Relaxed point defects in TlGeI3 (Pnma)

Each is one defect in a periodic cell, named by the atoms that it adds and removes. Nearby atoms may have rearranged, and its site needn't be the most stable one. Unless it was free, the lattice is the bulk crystal's, which may come from another functional.

Ga in place of one Ge atom (GaGe11I36Tl12, charge -1), relaxed in r2SCAN+rVV10:
60
Lattice="10.1325 0 0 0 13.0924 0 0 0 16.2227" pbc="T T T"
I 1.658 7.633 0.139
I 1.587 3.373 0.197
I 1.599 11.892 0.196
Ge 6.678 12.01 0.949
Ge 6.68 3.275 0.953
Ge 6.671 7.643 0.955
I 4.815 5.409 1.848
I 4.889 1.091 1.901
I 4.813 9.858 1.852
Tl 0.65 1.086 2.719
Tl 0.626 5.492 2.746
Tl 0.631 9.776 2.746
I 8.052 3.281 3.474
I 7.942 7.634 3.514
I 8.052 11.985 3.475
I 2.941 3.265 4.635
I 3.003 7.631 4.648
I 2.941 12.004 4.635
Tl 5.739 1.087 5.285
Tl 5.724 5.438 5.317
Tl 5.723 9.834 5.315
I 9.933 5.465 6.249
I 9.934 9.8 6.249
I 9.915 1.086 6.26
Ge 1.644 3.269 7.147
Ge 1.641 12.002 7.148
Ge 1.662 7.638 7.154
I 6.693 7.636 7.924
I 6.716 3.259 7.977
I 6.71 12.006 7.985
I 3.394 1.09 8.246
I 3.4 5.442 8.26
I 3.402 9.835 8.264
Ge 8.475 9.811 9.05
Ge 8.46 1.087 9.076
Ge 8.478 5.458 9.051
I 0.175 3.317 9.925
I 0.21 7.641 9.94
I 0.174 11.957 9.925
Tl 4.462 7.635 10.903
Tl 4.368 3.254 10.985
Tl 4.354 12.024 10.989
I 7.18 1.089 11.612
I 7.205 5.47 11.57
I 7.2 9.804 11.563
I 2.051 1.096 12.568
I 2.107 5.467 12.737
I 2.112 9.812 12.732
Tl 9.575 3.259 13.453
Tl 9.493 7.641 13.454
Tl 9.582 12.021 13.454
I 5.355 3.398 14.376
I 5.281 7.634 14.383
I 5.36 11.867 14.375
Ga 3.421 1.082 15.261
Ge 3.432 5.41 15.279
Ge 3.44 9.844 15.277
I 8.467 1.093 16.071
I 8.44 5.516 16.12
I 8.446 9.769 16.134

Ga in place of one Ge atom (GaGe11I36Tl12, charge +1), relaxed in r2SCAN+rVV10:
60
Lattice="10.1325 0 0 0 13.0924 0 0 0 16.2227" pbc="T T T"
I 1.751 3.114 0.084
I 1.639 7.645 0.134
I 1.745 12.123 0.109
Ge 6.741 3.307 0.957
Ge 6.74 7.643 0.994
Ge 6.74 11.978 0.959
I 4.734 1.102 1.664
I 4.88 5.508 1.845
I 4.883 9.769 1.845
Tl 0.567 1.092 2.861
Tl 0.63 5.407 2.876
Tl 0.641 9.86 2.876
I 7.939 3.245 3.507
I 8.059 7.64 3.487
I 7.941 12.021 3.504
I 2.95 3.266 4.62
I 2.888 7.635 4.609
I 2.952 12.01 4.619
Tl 5.688 5.466 5.345
Tl 5.667 1.09 5.419
Tl 5.685 9.808 5.351
I 9.905 1.084 6.283
I 9.885 5.439 6.294
I 9.882 9.832 6.295
Ge 1.638 3.273 7.152
Ge 1.627 7.638 7.152
Ge 1.639 12.002 7.15
I 6.724 3.283 8.008
I 6.738 7.635 8.039
I 6.724 11.991 8.007
I 3.407 1.089 8.246
I 3.403 5.466 8.228
I 3.407 9.811 8.226
Ge 8.509 1.093 9.09
Ge 8.495 5.459 9.118
Ge 8.496 9.819 9.117
I 0.254 3.247 9.985
I 0.228 7.643 9.983
I 0.253 12.03 9.982
Tl 4.443 3.281 10.859
Tl 4.404 7.641 10.884
Tl 4.444 11.994 10.854
I 7.181 1.097 11.598
I 7.171 5.441 11.645
I 7.167 9.841 11.651
I 2.11 5.449 12.744
I 2.105 9.825 12.752
I 2.189 1.082 12.875
Tl 9.437 3.261 13.407
Tl 9.507 7.636 13.424
Tl 9.435 12.017 13.403
I 5.22 3.143 14.409
I 5.273 7.623 14.377
I 5.203 12.162 14.429
Ge 3.416 5.477 15.241
Ga 3.411 1.066 15.304
Ge 3.398 9.743 15.256
I 8.466 1.095 16.124
I 8.535 5.39 16.106
I 8.503 9.904 16.078
